Relaxed structures: Pbcn V2C(110) on Pm-3m ErMg(100)

3 cells of V2C(110) on 8 of ErMg(100), with [1-10] along [010]; the film is strained by +2.8% and +0.0% in the plane and −0.7% along its normal. The learned potential PET-MAD placed the film on the substrate, for up to three pairs of terminations. DFT then relaxed up to 6 Å on each side of the interface, with the rest of the substrate held and the rest of the film rigid, and the same atoms of each slab alone.

The interface (48 C, 32 Er, 32 Mg and 96 V atoms), relaxed in r2SCAN+rVV10:
208
Lattice="7.497 0 0 0 14.9941 0 0 0 43.2" pbc="T T F"
Mg 1.874 1.875 7.507
Mg 5.623 1.875 7.507
Mg 1.874 5.623 7.507
Mg 5.623 5.623 7.507
Mg 1.874 9.372 7.507
Mg 5.623 9.372 7.507
Mg 1.874 13.12 7.507
Mg 5.623 13.12 7.507
Er 3.747 0 9.493
Er 7.495 0 9.493
Er 3.747 3.749 9.493
Er 7.495 3.749 9.493
Er 3.747 7.497 9.493
Er 7.495 7.497 9.493
Er 3.747 11.246 9.493
Er 7.495 11.246 9.493
Mg 1.876 1.874 11.434
Mg 5.624 1.874 11.434
Mg 1.876 5.622 11.434
Mg 5.624 5.622 11.434
Mg 1.876 9.371 11.434
Mg 5.624 9.371 11.434
Mg 1.876 13.12 11.434
Mg 5.624 13.12 11.434
Er 0 0 13.337
Er 3.749 0 13.337
Er 0 3.749 13.337
Er 3.749 3.749 13.337
Er 0 7.497 13.337
Er 3.749 7.497 13.337
Er 0 11.246 13.337
Er 3.749 11.246 13.337
Mg 1.874 1.874 15.212
Mg 5.623 1.874 15.212
Mg 1.874 5.623 15.212
Mg 5.623 5.623 15.212
Mg 1.874 9.371 15.212
Mg 5.623 9.371 15.212
Mg 1.874 13.12 15.212
Mg 5.623 13.12 15.212
Er 7.478 7.408 17.036
Er 3.73 11.333 17.037
Er 0.002 0.112 17.139
Er 3.75 3.633 17.14
Er 3.808 7.49 17.059
Er 0.058 11.25 17.058
Er 7.46 3.776 17.27
Er 3.711 14.965 17.27
Mg 1.91 9.248 18.793
Mg 5.659 9.491 18.793
Mg 2.112 5.64 19.084
Mg 5.859 13.099 19.082
Mg 5.312 5.556 19.152
Mg 1.565 13.179 19.15
Mg 5.618 1.784 19.308
Mg 1.866 1.959 19.31
Er 7.344 7.464 20.424
Er 3.596 11.27 20.425
Er 3.986 8.207 21.264
Er 0.238 10.524 21.264
Er 0.128 0.149 21.425
Er 3.878 3.585 21.425
Er 0.019 4.395 21.398
Er 3.767 14.339 21.398
C 7.044 6.849 22.638
C 3.296 11.88 22.64
C 3.286 1.646 22.666
C 7.034 2.089 22.665
C 3.257 6.651 22.75
C 7.005 12.078 22.75
V 1.46 7.562 22.942
V 5.208 11.165 22.944
V 5.227 6.055 22.986
V 1.479 12.672 22.986
V 5.254 1.19 23.067
V 1.506 2.545 23.065
C 4.551 9.343 23.474
C 0.803 9.384 23.474
C 4.564 4.302 23.612
V 6.448 8.561 23.593
V 2.699 10.167 23.594
C 0.816 14.426 23.612
C 0.836 4.345 23.655
C 4.584 14.383 23.656
V 2.704 5.1 23.762
V 6.452 13.629 23.762
V 2.7 0.167 23.868
V 6.448 3.568 23.866
V 0.068 5.994 24.412
V 3.814 7.738 24.407
V 0.067 10.99 24.404
V 3.816 12.735 24.415
V 0.075 1.047 24.461
V 3.823 2.687 24.464
V 1.266 8.478 25.334
V 5.015 10.25 25.334
V 5.033 0.272 25.438
V 1.284 3.463 25.438
V 5.013 5.26 25.402
V 1.264 13.469 25.402
V 6.099 7.724 26.131
V 2.352 11.003 26.134
V 2.348 1.011 26.201
V 6.095 2.721 26.197
V 2.35 6.024 26.175
C 0.474 6.866 26.224
C 4.225 6.88 26.236
C 0.475 11.846 26.231
C 4.224 11.859 26.229
V 6.097 12.703 26.172
C 0.469 1.851 26.274
C 4.218 1.88 26.279
C 1.664 4.384 27.136
C 5.413 4.362 27.128
C 1.671 9.366 27.099
C 5.421 9.357 27.095
C 5.413 14.34 27.132
C 1.663 14.362 27.132
V 7.293 0.207 27.191
V 3.543 3.525 27.193
V 7.293 5.226 27.168
V 3.551 8.522 27.164
V 7.302 10.204 27.162
V 3.542 13.499 27.17
V 4.644 0.988 27.997
V 0.879 2.739 27.994
V 4.644 5.986 27.997
V 0.879 7.737 27.994
V 4.644 10.984 27.997
V 0.879 12.735 27.994
V 2.134 0.256 28.881
V 5.893 3.502 28.885
V 2.134 5.254 28.881
V 5.893 8.499 28.885
V 2.134 10.252 28.881
V 5.893 13.498 28.885
V 6.984 1.009 29.705
V 3.232 2.745 29.698
V 6.984 6.007 29.705
V 3.232 7.743 29.698
V 6.984 11.005 29.705
V 3.232 12.741 29.698
C 1.373 1.875 29.763
C 5.118 1.874 29.757
C 1.373 6.873 29.763
C 5.118 6.872 29.757
C 1.373 11.871 29.763
C 5.118 11.87 29.757
V 0.688 3.51 30.65
C 2.553 4.37 30.631
C 6.303 4.379 30.636
V 0.688 8.508 30.65
C 2.553 9.368 30.631
C 6.303 9.377 30.636
V 0.688 13.506 30.65
C 2.553 14.366 30.631
C 6.303 14.375 30.636
V 4.435 0.241 30.651
V 4.435 5.239 30.651
V 4.435 10.237 30.651
V 1.77 0.982 31.497
V 5.518 2.764 31.494
V 1.77 5.98 31.497
V 5.518 7.762 31.494
V 1.77 10.978 31.497
V 5.518 12.76 31.494
V 6.788 0.204 32.409
V 3.039 3.54 32.404
V 6.788 5.202 32.409
V 3.039 8.538 32.404
V 6.788 10.201 32.409
V 3.039 13.536 32.404
V 4.118 0.997 33.243
C 2.252 1.88 33.195
C 5.999 1.867 33.194
V 0.369 2.747 33.246
V 4.118 5.995 33.243
C 2.252 6.878 33.195
C 5.999 6.864 33.194
V 0.369 7.745 33.246
V 4.118 10.993 33.243
C 2.252 11.876 33.195
C 5.999 11.863 33.194
V 0.369 12.742 33.246
V 1.563 0.268 34.234
V 5.312 3.478 34.235
V 1.563 5.266 34.234
V 5.312 8.476 34.235
V 1.563 10.264 34.234
V 5.312 13.474 34.235
C 3.425 4.356 34.267
C 7.173 4.387 34.275
C 3.425 9.354 34.267
C 7.173 9.385 34.275
C 3.425 14.352 34.267
C 7.173 14.383 34.275
V 6.361 1.063 34.912
V 2.618 2.682 34.91
V 6.361 6.062 34.912
V 2.618 7.68 34.91
V 6.361 11.06 34.912
V 2.618 12.678 34.91
V 4.025 0.694 35.607
V 0.284 3.044 35.608
V 4.025 5.692 35.607
V 0.284 8.042 35.608
V 4.025 10.69 35.607
V 0.284 13.04 35.608

The strained slab of Pbcn V2C(110) alone (48 C and 96 V atoms), relaxed in r2SCAN+rVV10:
144
Lattice="7.497 0 0 0 14.9941 0 0 0 25.92" pbc="T T F"
C 3.191 1.714 6.564
C 6.939 2.015 6.562
C 3.191 6.712 6.564
C 6.939 7.013 6.562
C 3.191 11.71 6.564
C 6.939 12.011 6.562
V 5.156 1.16 6.743
V 1.408 2.569 6.741
V 5.156 6.158 6.744
V 1.408 7.567 6.741
V 5.156 11.156 6.744
V 1.407 12.565 6.741
C 0.832 4.367 7.317
C 4.58 4.359 7.318
C 0.832 9.365 7.317
C 4.58 9.357 7.318
C 0.832 14.363 7.317
C 4.58 14.355 7.318
V 2.711 0.12 7.491
V 6.459 3.609 7.491
V 2.711 5.117 7.491
V 6.459 8.607 7.491
V 2.711 10.116 7.491
V 6.459 13.605 7.491
V 0.069 1.003 8.13
V 3.815 2.726 8.132
V 0.069 6.001 8.13
V 3.815 7.724 8.132
V 0.069 10.999 8.13
V 3.815 12.722 8.132
V 5.005 0.281 9.149
V 1.257 3.448 9.149
V 5.005 5.28 9.149
V 1.257 8.446 9.149
V 5.005 10.277 9.149
V 1.257 13.444 9.149
V 2.354 0.991 9.942
V 6.101 2.736 9.938
V 2.354 5.989 9.942
V 6.101 7.734 9.938
V 2.354 10.987 9.942
V 6.101 12.732 9.938
C 0.473 1.839 9.997
C 4.223 1.887 10.002
C 0.473 6.837 9.997
C 4.223 6.885 10.002
C 0.473 11.835 9.997
C 4.223 11.883 10.002
V 7.297 0.213 10.928
V 3.547 3.513 10.931
C 1.661 4.361 10.878
C 5.41 4.36 10.874
V 7.297 5.211 10.928
V 3.547 8.511 10.931
C 1.661 9.359 10.878
C 5.41 9.358 10.874
V 7.297 10.209 10.928
V 3.547 13.509 10.931
C 1.661 14.357 10.878
C 5.41 14.357 10.874
V 4.638 0.985 11.755
V 0.874 2.736 11.752
V 4.638 5.983 11.755
V 0.874 7.734 11.752
V 4.638 10.981 11.755
V 0.874 12.732 11.752
V 2.129 0.253 12.639
V 5.887 3.499 12.642
V 2.129 5.251 12.639
V 5.887 8.497 12.642
V 2.129 10.249 12.639
V 5.887 13.495 12.642
V 6.978 1.006 13.462
C 1.367 1.872 13.521
C 5.112 1.871 13.514
V 3.226 2.742 13.455
V 6.978 6.004 13.462
C 1.367 6.87 13.521
C 5.112 6.869 13.514
V 3.226 7.74 13.455
V 6.978 11.002 13.462
C 1.367 11.868 13.521
C 5.112 11.867 13.514
V 3.226 12.738 13.455
V 4.429 0.238 14.409
V 0.682 3.507 14.407
C 2.547 4.367 14.389
C 6.297 4.376 14.393
V 4.429 5.236 14.409
V 0.682 8.505 14.407
C 2.547 9.365 14.389
C 6.297 9.374 14.393
V 4.429 10.234 14.409
V 0.682 13.503 14.407
C 2.547 14.363 14.389
C 6.297 14.372 14.393
V 1.764 0.979 15.255
V 5.512 2.761 15.252
V 1.764 5.977 15.255
V 5.512 7.759 15.252
V 1.764 10.975 15.255
V 5.512 12.757 15.252
V 6.782 0.202 16.166
V 3.033 3.537 16.161
V 6.782 5.2 16.166
V 3.033 8.535 16.161
V 6.782 10.198 16.166
V 3.033 13.533 16.161
V 4.113 0.994 17.001
C 2.246 1.877 16.952
C 5.993 1.864 16.951
V 0.363 2.744 17.003
V 4.113 5.992 17.001
C 2.246 6.875 16.952
C 5.993 6.862 16.951
V 0.363 7.742 17.003
V 4.113 10.99 17.001
C 2.246 11.873 16.952
C 5.993 11.86 16.951
V 0.363 12.74 17.003
V 1.557 0.265 17.991
V 5.306 3.475 17.992
C 3.419 4.353 18.025
C 7.168 4.384 18.033
V 1.557 5.263 17.991
V 5.306 8.473 17.992
C 3.419 9.351 18.025
C 7.168 9.382 18.033
V 1.557 10.261 17.991
V 5.306 13.472 17.992
C 3.419 14.349 18.025
C 7.168 14.38 18.033
V 6.355 1.061 18.669
V 2.612 2.679 18.668
V 6.355 6.059 18.669
V 2.612 7.677 18.668
V 6.355 11.057 18.669
V 2.612 12.675 18.668
V 4.02 0.691 19.365
V 0.278 3.041 19.366
V 4.02 5.689 19.365
V 0.278 8.039 19.366
V 4.02 10.687 19.365
V 0.278 13.037 19.366

The interface (48 C, 32 Er, 32 Mg and 96 V atoms), relaxed in r2SCAN+rVV10:
208
Lattice="7.497 0 0 0 14.9941 0 0 0 43.2" pbc="T T F"
Mg 1.874 1.875 7.494
Mg 5.623 1.875 7.494
Mg 1.874 5.623 7.494
Mg 5.623 5.623 7.494
Mg 1.874 9.372 7.494
Mg 5.623 9.372 7.494
Mg 1.874 13.12 7.494
Mg 5.623 13.12 7.494
Er 3.747 0 9.48
Er 7.495 0 9.48
Er 3.747 3.749 9.48
Er 7.495 3.749 9.48
Er 3.747 7.497 9.48
Er 7.495 7.497 9.48
Er 3.747 11.246 9.48
Er 7.495 11.246 9.48
Mg 1.876 1.874 11.421
Mg 5.624 1.874 11.421
Mg 1.876 5.622 11.421
Mg 5.624 5.622 11.421
Mg 1.876 9.371 11.421
Mg 5.624 9.371 11.421
Mg 1.876 13.12 11.421
Mg 5.624 13.12 11.421
Er 0 0 13.324
Er 3.749 0 13.324
Er 0 3.749 13.324
Er 3.749 3.749 13.324
Er 0 7.497 13.324
Er 3.749 7.497 13.324
Er 0 11.246 13.324
Er 3.749 11.246 13.324
Mg 1.874 1.874 15.198
Mg 5.623 1.874 15.198
Mg 1.874 5.623 15.198
Mg 5.623 5.623 15.198
Mg 1.874 9.371 15.198
Mg 5.623 9.371 15.198
Mg 1.874 13.12 15.198
Mg 5.623 13.12 15.198
Er 0.053 7.537 17.022
Er 3.801 11.203 17.02
Er 3.762 0.069 17.106
Er 0.013 3.677 17.108
Er 3.702 7.394 17.088
Er 7.452 11.345 17.087
Er 3.753 3.784 17.211
Er 0.005 14.956 17.21
Mg 5.598 9.202 18.848
Mg 1.851 9.537 18.849
Mg 1.567 5.604 19.088
Mg 5.316 13.133 19.085
Mg 1.937 1.794 19.201
Mg 5.681 1.947 19.2
Mg 5.927 5.774 19.184
Mg 2.179 12.967 19.18
Er 3.43 7.465 20.512
Er 7.181 11.273 20.508
Er 3.812 4.194 20.943
Er 0.062 14.54 20.942
Er 3.996 0.182 21.194
Er 0.246 3.552 21.192
Er 0.186 8.035 21.209
Er 3.933 10.701 21.209
V 1.649 5.946 22.642
V 5.166 7.73 22.642
V 1.416 10.988 22.642
V 5.399 12.779 22.642
V 1.573 1.145 22.707
V 5.323 2.584 22.706
C 4.53 4.269 23.298
V 6.343 5.195 23.339
C 0.668 9.344 23.287
C 4.416 9.377 23.282
V 2.593 13.527 23.337
C 0.781 14.454 23.299
C 0.741 4.377 23.367
V 2.541 8.538 23.373
V 6.289 10.184 23.369
C 4.489 14.347 23.367
V 6.369 0.206 23.509
V 2.62 3.523 23.507
V 3.804 5.946 24.184
V 0.055 12.777 24.185
C 5.65 6.842 24.284
C 1.912 6.884 24.318
V 0.027 7.747 24.289
V 3.775 10.975 24.287
C 5.661 11.837 24.317
C 1.901 11.879 24.282
V 3.834 0.958 24.368
C 1.951 1.864 24.417
C 5.699 1.864 24.417
V 0.085 2.77 24.369
V 1.145 0.223 25.182
V 4.894 3.507 25.18
V 1.106 5.274 25.181
V 4.843 8.486 25.161
V 1.094 10.238 25.164
V 4.855 13.448 25.18
V 6.118 5.997 26.027
V 2.386 7.742 26.044
V 6.135 10.985 26.046
V 2.369 12.729 26.024
V 6.144 0.97 26.091
V 2.396 2.763 26.088
V 3.466 0.204 26.898
V 7.215 3.527 26.9
C 1.599 4.377 26.939
C 5.346 4.374 26.932
V 3.463 5.226 26.854
V 7.212 8.494 26.859
C 1.601 9.366 26.919
C 5.347 9.356 26.915
V 3.463 10.23 26.856
V 7.212 13.499 26.857
C 1.6 14.348 26.936
C 5.346 14.344 26.935
C 2.772 1.865 27.798
C 6.525 1.865 27.806
C 2.772 6.863 27.798
C 6.525 6.863 27.806
C 2.772 11.861 27.798
C 6.525 11.861 27.806
V 0.912 0.996 27.862
V 4.66 2.729 27.858
V 0.912 5.994 27.862
V 4.66 7.727 27.858
V 0.912 10.992 27.862
V 4.66 12.725 27.858
V 5.743 0.238 28.678
V 2.01 3.485 28.682
V 5.743 5.237 28.678
V 2.01 8.483 28.682
V 5.743 10.235 28.678
V 2.01 13.481 28.682
V 3.259 1.001 29.569
V 6.998 2.753 29.565
V 3.259 5.999 29.569
V 6.998 7.751 29.565
V 3.259 10.997 29.569
V 6.998 12.749 29.565
V 0.599 0.244 30.382
V 4.35 3.506 30.389
C 2.485 4.371 30.441
C 6.237 4.372 30.448
V 0.599 5.242 30.382
V 4.35 8.504 30.389
C 2.485 9.369 30.441
C 6.237 9.37 30.448
V 0.599 10.24 30.382
V 4.35 13.502 30.389
C 2.485 14.367 30.441
C 6.237 14.368 30.448
C 3.667 1.873 31.312
C 7.414 1.874 31.307
C 3.667 6.871 31.312
C 7.414 6.872 31.307
C 3.667 11.869 31.312
C 7.414 11.87 31.307
V 5.551 1.002 31.368
V 1.803 2.745 31.369
V 5.551 6.001 31.368
V 1.803 7.743 31.369
V 5.551 10.999 31.368
V 1.803 12.741 31.369
V 2.908 0.242 32.187
V 6.658 3.501 32.19
V 2.908 5.24 32.187
V 6.658 8.499 32.19
V 2.908 10.238 32.187
V 6.658 13.497 32.19
V 0.355 1.033 33.063
V 4.104 2.709 33.069
V 0.355 6.031 33.063
V 4.104 7.707 33.069
V 0.355 11.029 33.063
V 4.104 12.705 33.069
C 3.35 4.374 33.925
C 7.1 4.371 33.927
C 3.35 9.372 33.925
C 7.1 9.369 33.927
C 3.35 14.37 33.925
C 7.1 14.367 33.927
V 5.221 0.199 34.008
V 1.475 3.547 34.011
V 5.221 5.197 34.008
V 1.475 8.545 34.011
V 5.221 10.195 34.008
V 1.475 13.543 34.011
V 2.674 1.115 34.694
V 6.422 2.636 34.693
V 2.674 6.113 34.694
V 6.422 7.634 34.693
V 2.674 11.111 34.694
V 6.422 12.632 34.693
C 4.575 1.834 34.974
C 0.823 1.906 34.968
C 4.575 6.832 34.974
C 0.823 6.904 34.968
C 4.575 11.83 34.974
C 0.823 11.902 34.968
V 0.146 0.242 35.537
V 3.897 3.503 35.535
V 0.146 5.24 35.537
V 3.897 8.501 35.535
V 0.146 10.238 35.537
V 3.897 13.499 35.535

The strained slab of Pbcn V2C(110) alone (48 C and 96 V atoms), relaxed in r2SCAN+rVV10:
144
Lattice="7.497 0 0 0 14.9941 0 0 0 25.92" pbc="T T F"
V 1.521 0.965 6.548
V 5.267 2.751 6.548
V 1.521 5.963 6.548
V 5.267 7.75 6.548
V 1.521 10.961 6.548
V 5.266 12.747 6.548
C 0.81 4.306 7.079
C 4.559 4.409 7.078
C 0.81 9.305 7.079
C 4.559 9.408 7.078
C 0.81 14.303 7.079
C 4.559 14.406 7.078
V 6.44 0.117 7.412
V 2.692 3.6 7.412
V 6.44 5.115 7.412
V 2.692 8.598 7.412
V 6.44 10.113 7.412
V 2.691 13.596 7.411
V 3.887 1.008 8.101
V 0.139 2.711 8.102
V 3.887 6.006 8.101
V 0.139 7.709 8.102
V 3.887 11.004 8.101
V 0.139 12.707 8.102
C 2.01 1.866 8.162
C 5.759 1.851 8.162
C 5.759 6.849 8.162
C 2.009 6.864 8.162
C 5.759 11.848 8.162
C 2.01 11.862 8.162
V 1.22 0.216 9.011
V 4.971 3.503 9.009
V 1.221 5.214 9.011
V 4.971 8.501 9.009
V 1.221 10.212 9.011
V 4.971 13.499 9.009
V 6.159 0.989 9.895
V 2.41 2.734 9.892
V 6.159 5.987 9.895
V 2.41 7.732 9.892
V 6.159 10.985 9.895
V 2.41 12.73 9.892
V 3.503 0.217 10.689
V 7.252 3.503 10.691
V 3.503 5.215 10.689
V 7.252 8.501 10.691
V 3.503 10.213 10.689
V 7.252 13.499 10.691
C 1.638 4.357 10.777
C 5.385 4.359 10.773
C 1.639 9.355 10.777
C 5.385 9.357 10.773
C 1.639 14.353 10.777
C 5.385 14.355 10.773
C 2.818 1.86 11.635
C 6.571 1.86 11.643
C 2.818 6.858 11.635
C 6.571 6.858 11.643
C 2.818 11.856 11.635
C 6.571 11.856 11.643
V 0.958 0.991 11.7
V 4.706 2.724 11.696
V 0.958 5.989 11.7
V 4.706 7.722 11.696
V 0.958 10.986 11.7
V 4.706 12.72 11.696
V 5.789 0.233 12.515
V 2.057 3.48 12.519
V 5.789 5.231 12.515
V 2.057 8.478 12.519
V 5.789 10.229 12.515
V 2.057 13.476 12.519
V 3.305 0.995 13.406
V 7.044 2.748 13.402
V 3.305 5.994 13.406
V 7.044 7.746 13.402
V 3.305 10.992 13.406
V 7.044 12.744 13.402
V 0.645 0.239 14.219
V 4.397 3.501 14.226
V 0.645 5.237 14.219
V 4.397 8.499 14.226
V 0.645 10.235 14.219
V 4.397 13.497 14.226
C 2.531 4.365 14.278
C 6.283 4.367 14.285
C 2.531 9.364 14.278
C 6.283 9.365 14.285
C 2.531 14.362 14.278
C 6.283 14.363 14.285
C 3.713 1.868 15.149
C 7.46 1.869 15.144
C 3.713 6.866 15.149
C 7.46 6.867 15.144
C 3.713 11.864 15.149
C 7.46 11.865 15.144
V 5.598 0.997 15.205
V 1.849 2.739 15.206
V 5.598 5.995 15.205
V 1.849 7.737 15.206
V 5.598 10.993 15.205
V 1.849 12.735 15.206
V 2.954 0.237 16.024
V 6.704 3.495 16.027
V 2.954 5.235 16.024
V 6.704 8.493 16.027
V 2.954 10.233 16.024
V 6.704 13.492 16.027
V 0.402 1.028 16.9
V 4.15 2.704 16.906
V 0.402 6.026 16.9
V 4.15 7.702 16.906
V 0.402 11.024 16.9
V 4.15 12.7 16.906
V 5.268 0.194 17.845
V 1.521 3.541 17.848
C 3.397 4.369 17.762
C 7.146 4.366 17.764
V 5.268 5.192 17.845
V 1.521 8.539 17.848
C 3.397 9.367 17.762
C 7.146 9.364 17.764
V 5.268 10.19 17.845
V 1.521 13.537 17.848
C 3.397 14.365 17.762
C 7.146 14.362 17.764
V 2.72 1.11 18.532
V 6.468 2.631 18.53
V 2.72 6.108 18.532
V 6.468 7.629 18.53
V 2.72 11.106 18.532
V 6.468 12.627 18.53
C 4.621 1.829 18.812
C 0.87 1.901 18.805
C 4.621 6.827 18.812
C 0.87 6.899 18.805
C 4.621 11.825 18.812
C 0.87 11.897 18.805
V 0.193 0.237 19.375
V 3.943 3.498 19.372
V 0.193 5.235 19.375
V 3.943 8.496 19.372
V 0.193 10.233 19.375
V 3.943 13.494 19.372

The interface (48 C, 32 Er, 32 Mg and 96 V atoms), relaxed in r2SCAN+rVV10:
208
Lattice="7.497 0 0 0 14.9941 0 0 0 43.2" pbc="T T F"
Mg 1.874 1.875 7.485
Mg 5.623 1.875 7.485
Mg 1.874 5.623 7.485
Mg 5.623 5.623 7.485
Mg 1.874 9.372 7.485
Mg 5.623 9.372 7.485
Mg 1.874 13.12 7.485
Mg 5.623 13.12 7.485
Er 3.747 0 9.47
Er 7.495 0 9.47
Er 3.747 3.749 9.47
Er 7.495 3.749 9.47
Er 3.747 7.497 9.47
Er 7.495 7.497 9.47
Er 3.747 11.246 9.47
Er 7.495 11.246 9.47
Mg 1.876 1.874 11.411
Mg 5.624 1.874 11.411
Mg 1.876 5.622 11.411
Mg 5.624 5.622 11.411
Mg 1.876 9.371 11.411
Mg 5.624 9.371 11.411
Mg 1.876 13.12 11.411
Mg 5.624 13.12 11.411
Er 0 0 13.315
Er 3.749 0 13.315
Er 0 3.749 13.315
Er 3.749 3.749 13.315
Er 0 7.497 13.315
Er 3.749 7.497 13.315
Er 0 11.246 13.315
Er 3.749 11.246 13.315
Mg 1.874 1.874 15.189
Mg 5.623 1.874 15.189
Mg 1.874 5.623 15.189
Mg 5.623 5.623 15.189
Mg 1.874 9.371 15.189
Mg 5.623 9.371 15.189
Mg 1.874 13.12 15.189
Mg 5.623 13.12 15.189
Er 3.747 3.658 17.087
Er 7.495 3.839 17.086
Er 3.813 7.52 17.072
Er 7.493 11.16 17.107
Er 3.745 11.331 17.106
Er 0.064 14.971 17.072
Er 7.475 7.513 17.185
Er 3.726 14.981 17.18
Mg 5.848 1.835 19.023
Mg 2.099 5.662 19.021
Mg 1.678 2.026 19.088
Mg 5.427 5.471 19.088
Mg 2.084 9.355 19.104
Mg 5.428 9.557 19.125
Mg 1.681 12.933 19.124
Mg 5.831 13.136 19.103
Er 3.523 0.038 20.605
Er 7.271 7.459 20.605
Er 3.933 3.31 21.082
Er 0.186 4.187 21.081
Er 3.888 7.516 21.202
Er 0.12 10.784 21.179
Er 3.869 11.707 21.183
Er 0.141 14.973 21.201
V 1.602 2.317 22.721
V 5.35 5.179 22.724
V 1.448 7.506 22.821
V 5.26 9.928 22.787
V 1.51 12.564 22.787
V 5.198 14.987 22.822
V 6.602 2.883 23.39
V 2.853 4.615 23.389
V 2.841 9.64 23.372
V 6.589 12.852 23.371
V 6.571 7.904 23.46
V 2.823 14.588 23.459
V 0.176 0.367 24.227
C 5.795 1.27 24.213
V 3.902 2.12 24.186
V 0.153 5.378 24.186
C 2.046 6.229 24.211
V 3.924 7.131 24.228
C 5.767 11.231 24.223
C 2.018 11.261 24.221
C 2.047 1.223 24.287
C 5.795 6.275 24.289
V 0.172 10.399 24.271
V 3.921 12.093 24.273
V 1.356 2.878 25.224
C 6.971 3.724 25.154
C 3.223 3.773 25.154
V 5.104 4.619 25.226
V 1.356 7.883 25.2
C 6.966 8.726 25.207
C 3.202 8.788 25.153
V 5.091 9.612 25.243
V 1.343 12.88 25.242
C 6.95 13.704 25.152
C 3.218 13.765 25.207
V 5.104 14.609 25.201
V 6.158 2.1 26.009
V 2.411 5.399 26.007
V 2.419 10.408 26.011
V 6.168 12.085 26.013
V 2.406 0.386 26.053
V 6.154 7.113 26.055
V 3.704 2.878 26.907
V 7.452 4.624 26.904
V 3.699 7.875 26.908
V 7.458 9.637 26.919
V 3.71 12.86 26.922
V 7.447 14.622 26.905
V 1.03 2.11 27.744
V 4.779 5.391 27.746
V 4.784 0.397 27.759
C 6.669 1.249 27.788
C 2.921 1.256 27.798
C 2.918 6.249 27.783
C 6.672 6.242 27.803
V 1.035 7.105 27.756
V 4.782 10.389 27.759
C 2.916 11.243 27.791
C 6.666 11.249 27.796
V 1.033 12.107 27.756
V 5.973 2.881 28.725
C 0.337 3.75 28.661
C 4.089 3.75 28.668
V 2.224 4.614 28.721
V 5.973 7.879 28.725
C 0.337 8.748 28.661
C 4.089 8.748 28.668
V 2.224 9.612 28.721
V 5.973 12.877 28.725
C 0.337 13.746 28.661
C 4.089 13.746 28.668
V 2.224 14.61 28.721
V 7.072 0.372 29.544
V 3.308 2.124 29.541
V 7.072 5.37 29.544
V 3.308 7.122 29.541
V 7.072 10.368 29.544
V 3.308 12.12 29.541
V 0.824 2.886 30.432
V 4.562 4.638 30.428
V 0.824 7.884 30.432
V 4.562 9.636 30.428
V 0.824 12.882 30.432
V 4.562 14.634 30.428
V 1.906 0.398 31.256
C 0.044 1.259 31.289
C 3.791 1.261 31.292
V 5.656 2.121 31.253
V 1.906 5.396 31.256
C 0.044 6.257 31.289
C 3.791 6.259 31.292
V 5.656 7.119 31.253
V 1.906 10.394 31.256
C 0.044 11.255 31.289
C 3.791 11.257 31.292
V 5.656 12.117 31.253
V 3.104 2.882 32.239
C 4.983 3.74 32.178
C 1.235 3.777 32.182
V 6.852 4.637 32.238
V 3.104 7.88 32.239
C 4.983 8.738 32.178
C 1.235 8.775 32.182
V 6.852 9.635 32.238
V 3.104 12.878 32.239
C 4.983 13.736 32.178
C 1.235 13.773 32.182
V 6.852 14.633 32.238
V 4.22 0.365 33.024
V 0.472 2.15 33.024
V 4.22 5.363 33.024
V 0.472 7.148 33.024
V 4.22 10.361 33.024
V 0.472 12.146 33.024
V 5.386 2.892 34.003
V 1.637 4.62 34.007
V 5.386 7.89 34.003
V 1.637 9.618 34.007
V 5.386 12.888 34.003
V 1.637 14.616 34.007
V 6.525 0.491 34.702
V 2.776 2.027 34.703
V 6.525 5.489 34.702
V 2.776 7.025 34.703
V 6.525 10.487 34.702
V 2.776 12.023 34.703
C 4.635 1.236 34.862
C 0.886 1.281 34.864
C 4.635 6.234 34.862
C 0.886 6.279 34.864
C 4.635 11.232 34.862
C 0.886 11.277 34.864
V 0.33 3.048 35.486
V 4.081 4.469 35.485
V 0.33 8.046 35.486
V 4.081 9.467 35.485
V 0.33 13.044 35.486
V 4.081 14.465 35.485
C 2.251 3.638 35.627
C 5.999 3.876 35.624
C 2.251 8.636 35.627
C 5.999 8.874 35.624
C 2.251 13.634 35.627
C 5.999 13.872 35.624
